Relaxed structures from a DFT study of interstitial H near the interface of pseudomorphic Al0.25Ga0.75N on GaN(0001)

They can include metastable forms and reference structures, such as a clean host or a free molecule. Learned potentials proposed many of the starting structures, and made any amorphous part.

A periodic cell (Al20Ga140HN160, charge -1), relaxed in r2SCAN:
321
Lattice="12.7344 0 0 0 11.0283 0 0 0 25.7721" pbc="T T T"
N -0.001 1.835 0.729
N 3.18 1.836 0.672
N 6.363 1.838 0.718
N 9.545 1.834 0.683
N 1.598 4.597 0.737
N 4.773 4.592 0.719
N 7.943 4.598 0.734
N 11.14 4.594 0.728
N 9.545 7.349 0.718
N 12.732 7.347 0.673
N 3.182 7.354 0.718
N 6.362 7.352 0.673
N 1.591 10.105 0.717
N 4.77 10.107 0.717
N 7.957 10.105 0.718
N 11.138 10.093 0.735
Ga 1.593 0.919 1.338
Ga 4.767 0.921 1.335
Ga 7.96 0.919 1.338
Ga 11.134 0.914 1.334
Ga 0 3.676 1.346
Ga 3.183 3.667 1.343
Ga 9.543 3.671 1.334
Ga 1.586 6.436 1.342
Ga 4.776 6.434 1.336
Ga 7.948 6.436 1.341
Ga 11.144 6.434 1.338
Ga -0.001 9.178 1.34
Ga 3.18 9.189 1.347
Ga 6.363 9.184 1.336
Ga 6.361 3.674 1.354
Ga 9.545 9.183 1.352
N 1.592 0.917 3.3
N 4.77 0.918 3.297
N 7.956 0.917 3.3
N 11.137 0.917 3.299
N 3.183 3.67 3.303
N 6.362 3.673 3.31
N 9.546 3.672 3.299
N 12.732 3.674 3.306
N 1.588 6.434 3.303
N 4.774 6.432 3.298
N 7.953 6.434 3.302
N 11.141 6.434 3.3
N -0.001 9.185 3.301
N 3.181 9.188 3.304
N 6.363 9.186 3.297
N 9.545 9.187 3.309
Ga 3.181 1.835 3.935
Ga 6.363 1.834 3.931
Ga 9.548 1.836 3.931
Ga 12.731 1.835 3.927
Ga 1.59 4.593 3.929
Ga 4.771 4.594 3.933
Ga 7.956 4.594 3.929
Ga 11.139 4.593 3.927
Ga 9.548 7.349 3.933
Ga 12.731 7.35 3.936
Ga 3.181 7.35 3.931
Ga 6.363 7.351 3.935
Ga 1.589 10.107 3.931
Ga 4.773 10.108 3.929
Ga 7.954 10.107 3.931
Ga 11.14 10.107 3.928
N 3.182 1.836 5.892
N 6.364 1.836 5.89
N 9.548 1.836 5.889
N 12.732 1.836 5.887
N 1.59 4.594 5.888
N 4.772 4.594 5.891
N 7.956 4.594 5.889
N 11.14 4.594 5.888
N 9.548 7.35 5.891
N 3.182 7.351 5.889
N 6.364 7.351 5.891
N 12.732 7.35 5.893
N 1.589 10.107 5.889
N 4.773 10.108 5.888
N 7.955 10.107 5.889
N 11.14 10.107 5.888
Ga 1.588 0.917 6.522
Ga 4.773 0.917 6.523
Ga 7.956 0.917 6.522
Ga 11.14 0.917 6.52
Ga 3.181 3.675 6.523
Ga 6.364 3.674 6.522
Ga 9.548 3.675 6.521
Ga 12.731 3.674 6.52
Ga 1.59 6.431 6.522
Ga 4.772 6.432 6.524
Ga 7.956 6.431 6.523
Ga 11.139 6.43 6.523
Ga 3.181 9.189 6.523
Ga 6.364 9.189 6.523
Ga 9.548 9.188 6.522
Ga 12.732 9.189 6.522
N 1.589 0.917 8.477
N 4.773 0.917 8.478
N 7.956 0.917 8.477
N 11.14 0.917 8.476
N 3.181 3.675 8.478
N 6.364 3.674 8.48
N 9.548 3.675 8.477
N 12.732 3.675 8.479
N 1.59 6.431 8.477
N 4.772 6.431 8.478
N 7.956 6.431 8.478
N 11.14 6.431 8.478
N 3.181 9.188 8.48
N 6.364 9.189 8.478
N 9.548 9.189 8.479
N 12.732 9.189 8.477
Ga 3.181 1.836 9.112
Ga 6.365 1.835 9.115
Ga 9.548 1.837 9.111
Ga 12.732 1.835 9.113
Ga 1.59 4.594 9.114
Ga 4.772 4.594 9.115
Ga 7.957 4.594 9.114
Ga 11.139 4.594 9.114
Ga 3.181 7.349 9.115
Ga 9.548 7.349 9.114
Ga 6.364 7.35 9.113
Ga 12.732 7.35 9.111
Ga 1.589 10.108 9.114
Ga 4.774 10.108 9.116
Ga 7.955 10.108 9.114
Ga 11.141 10.108 9.113
N 3.182 1.837 11.063
N 6.364 1.834 11.069
N 9.548 1.836 11.062
N 12.732 1.834 11.067
N 1.592 4.595 11.068
N 4.771 4.595 11.069
N 7.958 4.595 11.068
N 11.138 4.595 11.068
N 3.182 7.347 11.069
N 9.548 7.348 11.068
N 6.364 7.35 11.064
N 12.732 7.35 11.062
N 1.588 10.108 11.068
N 4.775 10.108 11.069
N 7.953 10.109 11.068
N 11.142 10.109 11.067
Ga 1.591 0.918 11.709
Ga 4.771 0.918 11.71
Ga 7.957 0.918 11.709
Ga 11.138 0.918 11.707
Ga 3.181 3.673 11.71
Ga 6.364 3.675 11.699
Ga 9.547 3.673 11.708
Ga 12.732 3.675 11.697
Ga 1.588 6.432 11.71
Ga 4.774 6.432 11.713
Ga 7.954 6.433 11.71
Ga 11.141 6.433 11.709
Ga 3.181 9.188 11.7
Ga 6.364 9.186 11.711
Ga 9.548 9.189 11.697
Ga 12.732 9.187 11.708
N 6.363 3.675 13.642
N 12.732 3.675 13.64
N 3.182 9.186 13.643
N 9.547 9.189 13.639
N 1.622 0.934 13.665
N 4.742 0.934 13.665
N 7.985 0.935 13.664
N 11.108 0.935 13.662
N 3.181 3.639 13.665
N 9.546 3.639 13.663
N 1.559 6.449 13.665
N 4.803 6.448 13.669
N 7.924 6.45 13.665
N 11.171 6.452 13.665
N 6.363 9.151 13.667
N 12.732 9.153 13.662
Al 3.182 1.838 14.273
Ga 6.363 1.838 14.287
Al 9.547 1.836 14.27
Ga 12.732 1.837 14.283
Ga 1.589 4.594 14.287
Ga 4.772 4.592 14.293
Ga 7.954 4.594 14.287
Ga 11.14 4.595 14.284
Ga 3.18 7.349 14.292
Al 6.364 7.349 14.278
Al -0.001 7.352 14.273
Ga 9.546 7.353 14.287
Ga 1.59 10.105 14.286
Ga 4.772 10.106 14.29
Ga 7.956 10.106 14.286
Ga 11.139 10.106 14.285
N 3.185 1.84 16.16
N 9.546 1.836 16.156
N 0 1.871 16.231
N 6.361 1.875 16.236
N 1.559 4.576 16.235
N 4.802 4.574 16.245
N 7.921 4.576 16.236
N 11.17 4.58 16.232
N 6.364 7.348 16.168
N 0.002 7.354 16.161
N 3.18 7.382 16.244
N 9.543 7.39 16.236
N 1.622 10.084 16.234
N 4.741 10.088 16.241
N 7.985 10.086 16.235
N 11.108 10.088 16.233
Ga 1.602 0.917 16.838
Ga 7.957 0.918 16.839
Ga 11.133 0.92 16.842
Ga 9.546 3.668 16.843
Al 12.731 3.675 16.837
Ga 11.146 6.445 16.84
Al 3.18 9.184 16.848
Al 9.548 9.191 16.848
Ga 4.766 0.921 16.851
Ga 3.176 3.668 16.859
Al 6.365 3.675 16.852
Ga 1.58 6.431 16.859
Ga 4.778 6.432 16.857
Ga 7.951 6.433 16.857
Ga 6.364 9.178 16.854
Ga 12.73 9.184 16.854
N 6.366 3.675 18.74
N 12.727 3.674 18.715
N 3.182 9.179 18.735
N 9.549 9.198 18.735
N 1.641 0.926 18.777
N 4.741 0.932 18.802
N 7.975 0.929 18.78
N 11.106 0.939 18.783
N 3.173 3.636 18.811
N 9.547 3.637 18.785
N 1.55 6.444 18.811
N 4.804 6.445 18.808
N 7.926 6.446 18.809
N 11.172 6.476 18.779
N 6.363 9.143 18.805
N 12.729 9.16 18.804
Ga 0.012 1.834 19.384
Al 3.183 1.833 19.411
Ga 6.365 1.841 19.415
Al 9.536 1.831 19.387
Ga 1.559 4.577 19.444
Ga 4.775 4.583 19.422
Ga 7.963 4.581 19.438
Ga 11.144 4.611 19.385
Ga 3.176 7.348 19.42
Al 6.366 7.343 19.417
Ga 9.549 7.367 19.415
Al 12.729 7.36 19.413
Ga 1.597 10.104 19.413
Ga 4.766 10.098 19.415
Ga 7.96 10.105 19.414
Ga 11.133 10.123 19.436
N 9.482 1.8 21.24
N 0.078 1.822 21.295
N 3.198 1.832 21.297
N 11.165 4.675 21.297
N 6.363 7.338 21.304
N 0.003 7.376 21.299
N 6.353 1.871 21.369
N 1.503 4.544 21.395
N 4.798 4.564 21.377
N 7.946 4.558 21.387
N 3.175 7.37 21.375
N 9.537 7.415 21.369
N 1.636 10.073 21.367
N 4.739 10.079 21.371
N 7.975 10.082 21.37
N 11.105 10.125 21.386
Ga 1.617 0.907 21.959
Ga 4.767 0.918 21.974
Ga 7.951 0.916 21.964
Ga 11.139 1.042 22.004
Ga 9.652 3.615 22.004
Al 12.59 3.595 22.02
Ga 3.15 3.664 21.975
Al 6.376 3.673 21.977
Ga 1.56 6.41 21.975
Ga 4.777 6.423 21.976
Ga 7.961 6.418 21.973
Ga 11.143 6.467 21.959
Al 3.18 9.172 21.975
Ga 6.364 9.169 21.974
Al 9.552 9.212 21.977
Ga 12.723 9.205 21.974
H 11.16 2.768 22.617
N 1.623 0.937 23.928
N 4.737 0.936 23.935
N 7.991 0.938 23.931
N 3.186 3.632 23.937
N 0.037 3.697 23.931
N 6.357 3.674 23.873
N 11.173 6.45 23.929
N 1.559 6.455 23.937
N 4.806 6.451 23.937
N 7.914 6.457 23.935
N 0.001 9.14 23.936
N 6.362 9.149 23.935
N 3.182 9.189 23.87
N 9.543 9.181 23.874
N 11.104 0.893 23.987
N 9.508 3.655 23.986
Al 3.177 1.836 24.539
Ga 6.367 1.841 24.53
Al 9.553 1.839 24.549
Ga 12.722 1.844 24.537
Ga 1.602 4.599 24.548
Ga 4.774 4.588 24.531
Ga 7.936 4.6 24.544
Ga 11.142 4.581 24.536
Ga 9.546 7.348 24.528
Al 12.732 7.344 24.539
Ga 3.179 7.356 24.531
Al 6.363 7.353 24.541
Ga 1.589 10.107 24.529
Ga 4.768 10.106 24.53
Ga 7.962 10.107 24.53
Ga 11.136 10.086 24.544

A periodic cell (Al20Ga140HN160, charge -1), relaxed in r2SCAN:
321
Lattice="12.7344 0 0 0 11.0283 0 0 0 25.7721" pbc="T T T"
N 3.178 1.838 0.672
N 6.359 1.838 0.728
N 9.548 1.836 0.683
N 12.729 1.84 0.718
N 1.585 4.594 0.719
N 4.761 4.6 0.736
N 7.953 4.596 0.728
N 11.15 4.6 0.734
N 6.36 7.349 0.673
N 3.177 7.356 0.718
N 9.548 7.351 0.718
N 12.731 7.355 0.672
N 1.588 10.11 0.716
N 4.768 10.107 0.717
N 7.955 10.095 0.734
N 11.136 10.108 0.718
Ga 1.591 0.923 1.335
Ga 4.765 0.921 1.337
Ga 7.958 0.917 1.333
Ga 11.133 0.922 1.338
Ga 3.175 3.67 1.342
Ga 6.359 3.678 1.345
Ga 9.549 3.673 1.333
Ga 1.582 6.436 1.336
Ga 4.773 6.438 1.342
Ga 7.949 6.436 1.337
Ga 11.145 6.439 1.341
Ga 3.178 9.191 1.347
Ga 6.359 9.18 1.34
Ga 12.729 9.186 1.335
Ga 12.732 3.676 1.353
Ga 9.547 9.186 1.352
N 1.588 0.92 3.296
N 4.766 0.919 3.299
N 7.955 0.919 3.298
N 11.137 0.919 3.299
N 3.176 3.672 3.302
N 6.361 3.676 3.306
N 9.547 3.674 3.298
N 12.731 3.675 3.309
N 1.585 6.434 3.297
N 4.771 6.436 3.302
N 7.952 6.436 3.3
N 11.14 6.436 3.302
N 3.177 9.19 3.304
N 6.359 9.187 3.301
N 9.548 9.189 3.308
N 12.73 9.188 3.297
Ga 3.178 1.837 3.935
Ga 6.362 1.837 3.927
Ga 9.545 1.838 3.93
Ga 12.73 1.836 3.931
Ga 1.587 4.596 3.932
Ga 4.769 4.595 3.929
Ga 7.955 4.595 3.927
Ga 11.137 4.595 3.929
Ga 3.178 7.352 3.931
Ga 6.362 7.352 3.936
Ga 9.546 7.351 3.932
Ga 12.73 7.353 3.934
Ga 1.586 10.11 3.929
Ga 4.77 10.109 3.931
Ga 7.953 10.109 3.928
Ga 11.139 10.109 3.931
N 3.178 1.837 5.891
N 6.362 1.837 5.887
N 9.546 1.838 5.889
N 12.73 1.837 5.889
N 1.587 4.596 5.89
N 4.769 4.595 5.888
N 7.954 4.595 5.887
N 11.138 4.595 5.888
N 3.178 7.352 5.889
N 6.362 7.352 5.892
N 9.546 7.351 5.89
N 12.73 7.353 5.891
N 1.586 10.109 5.888
N 4.77 10.109 5.889
N 7.954 10.108 5.888
N 11.138 10.109 5.889
Ga 1.586 0.918 6.523
Ga 4.771 0.919 6.522
Ga 7.953 0.918 6.52
Ga 11.137 0.919 6.522
Ga 3.178 3.676 6.522
Ga 6.362 3.676 6.52
Ga 9.546 3.676 6.52
Ga 12.729 3.676 6.522
Ga 1.587 6.433 6.523
Ga 4.769 6.433 6.522
Ga 7.954 6.432 6.522
Ga 11.137 6.433 6.522
Ga 3.178 9.19 6.522
Ga 6.362 9.19 6.522
Ga 9.545 9.19 6.521
Ga 12.729 9.191 6.523
N 1.586 0.918 8.478
N 4.77 0.918 8.477
N 7.953 0.919 8.476
N 11.138 0.918 8.477
N 3.178 3.676 8.477
N 6.362 3.676 8.478
N 9.546 3.676 8.476
N 12.729 3.676 8.479
N 1.587 6.433 8.478
N 4.769 6.433 8.477
N 7.954 6.433 8.477
N 11.138 6.433 8.477
N 3.178 9.19 8.48
N 6.362 9.19 8.477
N 9.546 9.19 8.479
N 12.729 9.19 8.477
Ga 3.178 1.838 9.112
Ga 6.362 1.836 9.113
Ga 9.546 1.838 9.111
Ga 12.729 1.836 9.114
Ga 1.588 4.596 9.114
Ga 4.769 4.595 9.114
Ga 7.955 4.595 9.113
Ga 11.136 4.595 9.114
Ga 3.178 7.35 9.115
Ga 6.362 7.352 9.111
Ga 9.546 7.35 9.114
Ga 12.729 7.352 9.113
Ga 1.585 10.109 9.115
Ga 4.771 10.11 9.114
Ga 7.953 10.11 9.113
Ga 11.139 10.11 9.114
N 3.178 1.838 11.063
N 6.362 1.835 11.067
N 9.546 1.838 11.062
N 12.73 1.835 11.068
N 1.589 4.597 11.068
N 4.768 4.596 11.068
N 7.956 4.596 11.068
N 11.136 4.596 11.068
N 3.178 7.349 11.069
N 9.546 7.349 11.067
N 6.362 7.352 11.062
N 12.73 7.351 11.064
N 1.584 10.11 11.069
N 4.772 10.11 11.068
N 7.952 10.11 11.066
N 11.141 10.11 11.068
Ga 1.588 0.919 11.709
Ga 4.768 0.919 11.709
Ga 7.955 0.919 11.707
Ga 11.136 0.919 11.709
Ga 3.178 3.674 11.709
Ga 6.362 3.676 11.697
Ga 9.546 3.674 11.708
Ga 12.73 3.676 11.698
Ga 1.585 6.433 11.712
Ga 4.771 6.434 11.709
Ga 7.952 6.434 11.709
Ga 11.139 6.434 11.71
Ga 3.178 9.189 11.699
Ga 6.362 9.188 11.707
Ga 9.546 9.19 11.696
Ga 12.729 9.187 11.711
N 6.361 3.676 13.639
N 12.73 3.676 13.641
N 3.177 9.188 13.643
N 9.546 9.19 13.638
N 1.617 0.935 13.665
N 4.737 0.935 13.664
N 7.985 0.936 13.662
N 11.108 0.936 13.664
N 3.177 3.641 13.664
N 9.547 3.641 13.663
N 1.556 6.449 13.669
N 4.801 6.451 13.664
N 7.923 6.453 13.664
N 11.17 6.451 13.665
N 6.362 9.154 13.662
N 12.73 9.152 13.667
Al 3.177 1.839 14.272
Ga 6.362 1.838 14.283
Al 9.546 1.838 14.269
Ga 12.731 1.839 14.286
Ga 1.587 4.593 14.292
Ga 4.769 4.595 14.286
Ga 7.954 4.596 14.284
Ga 11.139 4.595 14.287
Ga 3.179 7.351 14.292
Al 6.36 7.353 14.273
Ga 9.548 7.354 14.286
Al 12.73 7.35 14.278
Ga 1.587 10.108 14.289
Ga 4.769 10.106 14.285
Ga 7.954 10.108 14.284
Ga 11.137 10.107 14.286
N 3.174 1.841 16.16
N 9.548 1.837 16.155
N 6.359 1.872 16.23
N 12.732 1.876 16.235
N 1.557 4.575 16.244
N 4.8 4.578 16.235
N 7.923 4.581 16.231
N 11.171 4.578 16.236
N 12.73 7.349 16.168
N 3.179 7.384 16.243
N 6.357 7.356 16.16
N 9.551 7.392 16.235
N 1.618 10.089 16.241
N 4.737 10.086 16.234
N 7.985 10.089 16.232
N 11.108 10.087 16.235
Ga 4.757 0.919 16.837
Ga 7.96 0.922 16.842
Ga 11.136 0.92 16.839
Al 6.362 3.677 16.837
Ga 9.547 3.67 16.843
Ga 7.947 6.446 16.839
Al 3.178 9.186 16.848
Al 9.544 9.193 16.848
Ga 1.593 0.922 16.851
Ga 3.182 3.669 16.858
Al 12.728 3.677 16.852
Ga 1.581 6.434 16.857
Ga 4.779 6.433 16.858
Ga 11.142 6.434 16.857
Ga 6.363 9.186 16.854
Ga 12.729 9.18 16.853
N 6.365 3.676 18.715
N 12.726 3.676 18.739
N 3.176 9.181 18.735
N 9.543 9.2 18.735
N 1.617 0.934 18.802
N 4.717 0.928 18.777
N 7.987 0.942 18.783
N 11.118 0.931 18.78
N 3.185 3.638 18.81
N 9.545 3.639 18.784
N 1.554 6.447 18.808
N 4.808 6.446 18.81
N 11.167 6.449 18.808
N 7.92 6.477 18.778
N 12.729 9.145 18.805
N 6.363 9.162 18.804
Al 3.176 1.835 19.41
Ga 6.346 1.836 19.383
Al 9.557 1.833 19.386
Ga 12.728 1.843 19.414
Ga 1.583 4.585 19.422
Ga 4.799 4.579 19.443
Ga 7.949 4.613 19.384
Ga 11.129 4.583 19.438
Ga 3.182 7.35 19.42
Al 12.727 7.345 19.417
Al 6.364 7.362 19.413
Ga 9.544 7.369 19.415
Ga 1.592 10.101 19.415
Ga 4.761 10.106 19.413
Ga 7.96 10.126 19.436
Ga 11.132 10.107 19.414
N 9.611 1.803 21.24
N 3.161 1.835 21.296
N 6.28 1.825 21.295
N 7.927 4.677 21.297
N 12.729 7.34 21.303
N 6.356 7.379 21.299
N 0.005 1.874 21.369
N 4.854 4.547 21.394
N 1.56 4.567 21.376
N 11.146 4.561 21.387
N 3.183 7.372 21.375
N 9.555 7.417 21.369
N 1.619 10.081 21.371
N 4.722 10.076 21.366
N 7.987 10.128 21.386
N 11.117 10.084 21.369
Ga 1.591 0.92 21.974
Ga 4.742 0.91 21.959
Ga 11.142 0.919 21.963
Ga 7.954 1.045 22.004
Al 6.501 3.598 22.018
Ga 9.439 3.616 22.004
Ga 3.208 3.666 21.974
Al 12.716 3.675 21.976
Ga 1.581 6.425 21.976
Ga 4.798 6.413 21.974
Ga 11.131 6.42 21.973
Ga 7.949 6.47 21.959
Al 3.178 9.175 21.975
Ga 6.37 9.208 21.974
Al 9.54 9.215 21.976
Ga 12.728 9.171 21.974
H 7.932 2.772 22.616
N 1.621 0.939 23.934
N 4.735 0.939 23.928
N 11.101 0.94 23.931
N 3.172 3.635 23.936
N 0.001 3.676 23.873
N 6.322 3.699 23.93
N 1.552 6.453 23.936
N 4.799 6.458 23.937
N 7.919 6.452 23.928
N 11.179 6.459 23.935
N 6.357 9.143 23.936
N 3.176 9.191 23.87
N 9.549 9.184 23.874
N 12.73 9.152 23.934
N 7.989 0.895 23.987
N 9.584 3.658 23.987
Al 3.181 1.839 24.539
Ga 6.37 1.846 24.536
Al 9.54 1.842 24.549
Ga 12.726 1.843 24.53
Ga 1.584 4.59 24.53
Ga 4.756 4.602 24.547
Ga 7.951 4.584 24.536
Ga 11.156 4.603 24.544
Al 6.361 7.347 24.538
Ga 3.179 7.359 24.53
Ga 9.547 7.351 24.528
Al 12.73 7.355 24.541
Ga 1.59 10.109 24.53
Ga 4.769 10.109 24.528
Ga 7.956 10.088 24.544
Ga 11.13 10.109 24.53

A periodic cell (Al20Ga140HN160, charge -1), relaxed in r2SCAN:
321
Lattice="12.7344 0 0 0 11.0283 0 0 0 25.7721" pbc="T T T"
N 3.177 1.84 0.673
N 6.36 1.84 0.719
N 9.544 1.824 0.69
N 12.728 1.84 0.719
N 1.583 4.595 0.719
N 4.77 4.595 0.719
N 7.948 4.593 0.728
N 11.14 4.593 0.727
N 0.005 7.359 0.689
N 3.177 7.355 0.72
N 6.348 7.359 0.689
N 9.544 7.356 0.727
N 1.589 10.112 0.72
N 4.765 10.112 0.72
N 7.952 10.105 0.719
N 11.136 10.105 0.719
Ga 1.59 0.924 1.337
Ga 4.763 0.924 1.337
Ga 7.954 0.917 1.341
Ga 11.133 0.917 1.341
Ga 3.177 3.672 1.336
Ga 9.544 3.666 1.333
Ga 1.583 6.436 1.343
Ga 4.77 6.436 1.343
Ga 7.944 6.438 1.333
Ga 11.144 6.438 1.333
Ga 3.177 9.191 1.35
Ga 6.358 9.188 1.343
Ga 12.73 9.188 1.343
Ga 6.361 3.677 1.35
Ga 12.727 3.677 1.35
Ga 9.544 9.19 1.35
N 1.589 0.921 3.298
N 4.767 0.921 3.298
N 7.953 0.92 3.302
N 11.137 0.92 3.302
N 3.178 3.675 3.297
N 6.36 3.676 3.307
N 9.545 3.674 3.298
N 12.73 3.676 3.307
N 1.586 6.434 3.303
N 4.769 6.434 3.303
N 7.95 6.436 3.299
N 11.14 6.436 3.298
N 3.178 9.191 3.307
N 6.36 9.191 3.303
N 9.545 9.193 3.308
N 12.729 9.191 3.303
Ga 3.178 1.84 3.934
Ga 6.361 1.838 3.932
Ga 9.545 1.839 3.932
Ga 12.73 1.838 3.932
Ga 1.587 4.596 3.932
Ga 4.768 4.596 3.932
Ga 7.954 4.597 3.927
Ga 11.136 4.597 3.927
Ga 3.178 7.353 3.934
Ga 6.362 7.353 3.934
Ga 9.545 7.352 3.928
Ga 12.729 7.353 3.933
Ga 1.586 10.112 3.932
Ga 4.77 10.112 3.932
Ga 7.953 10.11 3.933
Ga 11.138 10.11 3.933
N 3.179 1.839 5.891
N 6.362 1.839 5.89
N 9.546 1.839 5.89
N 12.73 1.839 5.89
N 1.588 4.596 5.89
N 4.77 4.596 5.89
N 7.954 4.596 5.888
N 11.138 4.596 5.888
N 3.179 7.354 5.891
N 6.362 7.354 5.891
N 9.546 7.353 5.888
N 12.73 7.354 5.891
N 1.587 10.111 5.89
N 4.771 10.111 5.89
N 7.954 10.11 5.891
N 11.138 10.11 5.891
Ga 1.587 0.92 6.524
Ga 4.771 0.92 6.524
Ga 7.954 0.92 6.523
Ga 11.138 0.92 6.523
Ga 3.179 3.677 6.524
Ga 6.363 3.678 6.522
Ga 9.546 3.678 6.521
Ga 12.729 3.678 6.522
Ga 1.587 6.434 6.523
Ga 4.77 6.434 6.523
Ga 7.955 6.434 6.521
Ga 11.137 6.434 6.521
Ga 3.179 9.192 6.524
Ga 6.362 9.192 6.523
Ga 9.546 9.19 6.523
Ga 12.73 9.192 6.523
N 1.588 0.92 8.479
N 4.771 0.92 8.479
N 7.954 0.92 8.478
N 11.139 0.92 8.478
N 3.179 3.677 8.479
N 6.363 3.677 8.48
N 9.547 3.678 8.477
N 12.73 3.677 8.48
N 1.588 6.434 8.479
N 4.771 6.434 8.479
N 7.955 6.434 8.477
N 11.138 6.434 8.477
N 3.179 9.191 8.481
N 6.362 9.192 8.478
N 9.547 9.191 8.48
N 12.731 9.192 8.478
Ga 3.18 1.839 9.114
Ga 6.363 1.838 9.115
Ga 9.547 1.839 9.111
Ga 12.731 1.838 9.115
Ga 1.589 4.597 9.115
Ga 4.77 4.597 9.115
Ga 7.956 4.597 9.114
Ga 11.137 4.597 9.114
Ga 3.179 7.352 9.116
Ga 6.363 7.353 9.113
Ga 9.547 7.352 9.115
Ga 12.73 7.353 9.113
Ga 1.587 10.111 9.116
Ga 4.772 10.111 9.116
Ga 7.954 10.111 9.115
Ga 11.14 10.111 9.115
N 3.18 1.838 11.065
N 6.362 1.836 11.069
N 9.547 1.839 11.062
N 12.731 1.836 11.069
N 1.591 4.598 11.069
N 4.769 4.598 11.069
N 7.957 4.597 11.068
N 11.137 4.597 11.068
N 3.18 7.351 11.07
N 6.363 7.353 11.064
N 9.547 7.351 11.069
N 12.731 7.353 11.064
N 1.586 10.111 11.07
N 4.773 10.111 11.07
N 7.952 10.111 11.069
N 11.141 10.111 11.069
Ga 1.59 0.92 11.712
Ga 4.769 0.92 11.712
Ga 7.956 0.921 11.709
Ga 11.137 0.921 11.709
Ga 3.179 3.675 11.711
Ga 6.362 3.677 11.699
Ga 9.547 3.675 11.708
Ga 12.731 3.677 11.699
Ga 1.587 6.435 11.711
Ga 4.772 6.435 11.711
Ga 7.953 6.435 11.709
Ga 11.14 6.435 11.709
Ga 3.179 9.191 11.703
Ga 6.363 9.189 11.711
Ga 9.547 9.192 11.699
Ga 12.73 9.189 11.711
N 6.36 3.676 13.642
N 12.731 3.676 13.642
N 3.179 9.19 13.647
N 9.546 9.194 13.642
N 1.619 0.936 13.668
N 4.739 0.935 13.668
N 7.985 0.938 13.663
N 11.107 0.938 13.663
N 3.179 3.639 13.666
N 9.546 3.641 13.663
N 1.557 6.452 13.666
N 4.801 6.453 13.666
N 7.922 6.453 13.664
N 11.17 6.453 13.664
N 6.361 9.155 13.666
N 12.73 9.155 13.666
Al 3.179 1.838 14.277
Ga 6.362 1.837 14.287
Al 9.546 1.838 14.272
Ga 12.73 1.837 14.287
Ga 1.588 4.597 14.287
Ga 4.769 4.597 14.287
Ga 7.953 4.596 14.284
Ga 11.139 4.596 14.284
Ga 3.179 7.352 14.294
Al 6.361 7.354 14.274
Ga 9.546 7.355 14.285
Al 12.731 7.354 14.274
Ga 1.587 10.108 14.293
Ga 4.77 10.108 14.293
Ga 7.953 10.112 14.288
Ga 11.139 10.112 14.288
N 3.178 1.837 16.167
N 9.545 1.837 16.159
N 6.36 1.87 16.235
N 12.73 1.87 16.235
N 1.559 4.58 16.236
N 4.797 4.58 16.236
N 7.919 4.577 16.231
N 11.171 4.577 16.231
N 3.178 7.386 16.246
N 6.359 7.354 16.162
N 9.545 7.393 16.232
N 12.732 7.354 16.162
N 1.617 10.089 16.245
N 4.739 10.088 16.245
N 7.98 10.096 16.237
N 11.11 10.096 16.237
Al 0 3.673 16.834
Al 6.356 3.673 16.834
Ga 9.545 3.669 16.843
Ga 7.946 6.438 16.844
Ga 11.144 6.438 16.844
Al 9.545 9.199 16.836
Ga 1.592 0.92 16.855
Ga 4.764 0.92 16.855
Ga 7.961 0.927 16.856
Ga 11.129 0.927 16.856
Ga 3.178 3.669 16.853
Ga 1.577 6.438 16.859
Ga 4.779 6.438 16.859
Al 3.178 9.188 16.853
Ga 6.364 9.181 16.859
Ga 12.726 9.181 16.859
N 0.011 3.666 18.71
N 6.343 3.666 18.71
N 3.177 9.185 18.74
N 9.544 9.215 18.712
N 1.619 0.931 18.806
N 4.734 0.93 18.806
N 7.987 0.949 18.808
N 11.101 0.949 18.808
N 3.177 3.633 18.804
N 9.544 3.642 18.783
N 1.547 6.452 18.811
N 4.806 6.452 18.811
N 7.921 6.453 18.785
N 11.167 6.453 18.785
N 6.365 9.148 18.811
N 12.723 9.148 18.811
Al 3.177 1.833 19.415
Ga 6.358 1.847 19.415
Ga 12.73 1.847 19.416
Al 9.544 1.86 19.433
Ga 1.578 4.588 19.416
Ga 4.775 4.588 19.416
Ga 7.933 4.585 19.389
Ga 11.155 4.585 19.389
Al 6.376 7.344 19.434
Al 12.712 7.344 19.434
Ga 3.177 7.353 19.424
Ga 9.544 7.379 19.39
Ga 1.588 10.098 19.421
Ga 4.765 10.098 19.421
Ga 7.962 10.115 19.419
Ga 11.126 10.115 19.419
N 3.176 1.829 21.303
N 9.543 1.884 21.318
N 7.841 4.533 21.299
N 11.246 4.532 21.299
N 6.392 7.334 21.318
N 12.694 7.334 21.319
N 9.543 7.486 21.3
N 0.01 1.864 21.37
N 6.343 1.865 21.37
N 1.567 4.572 21.37
N 4.785 4.572 21.37
N 3.176 7.381 21.378
N 1.616 10.076 21.375
N 4.736 10.076 21.375
N 7.978 10.12 21.373
N 11.108 10.119 21.373
Ga 1.592 0.908 21.976
Ga 4.761 0.908 21.976
Ga 7.967 0.953 21.976
Ga 11.119 0.953 21.976
Al 0.012 3.666 21.963
Ga 3.176 3.665 21.977
Al 6.34 3.667 21.963
Ga 9.543 3.798 22.008
Ga 1.556 6.436 21.975
Ga 4.796 6.436 21.975
Ga 8.053 6.377 22.008
Ga 11.032 6.376 22.009
Al 3.176 9.179 21.979
Ga 6.375 9.164 21.975
Al 9.543 9.221 21.963
Ga 12.711 9.164 21.975
H 9.544 5.517 22.611
N 1.621 0.941 23.936
N 4.731 0.941 23.936
N 7.983 0.933 23.94
N 11.104 0.932 23.94
N 3.176 3.635 23.937
N 6.361 3.677 23.866
N 12.725 3.677 23.866
N 1.556 6.453 23.938
N 4.796 6.454 23.938
N -0.001 9.155 23.938
N 3.176 9.191 23.874
N 6.352 9.155 23.938
N 9.543 9.188 23.866
N 9.543 3.594 23.989
N 7.88 6.474 23.989
N 11.207 6.475 23.99
Al 3.176 1.84 24.542
Ga 6.363 1.845 24.531
Ga 12.723 1.845 24.531
Ga 1.577 4.594 24.531
Ga 4.776 4.594 24.531
Ga 7.958 4.599 24.535
Ga 11.128 4.599 24.534
Ga 9.543 7.345 24.534
Ga 3.176 7.354 24.532
Ga 1.589 10.111 24.533
Ga 4.764 10.111 24.533
Ga 7.954 10.101 24.53
Ga 11.133 10.101 24.529
Al 9.543 1.818 24.558
Al 0.01 7.361 24.557
Al 6.343 7.361 24.557
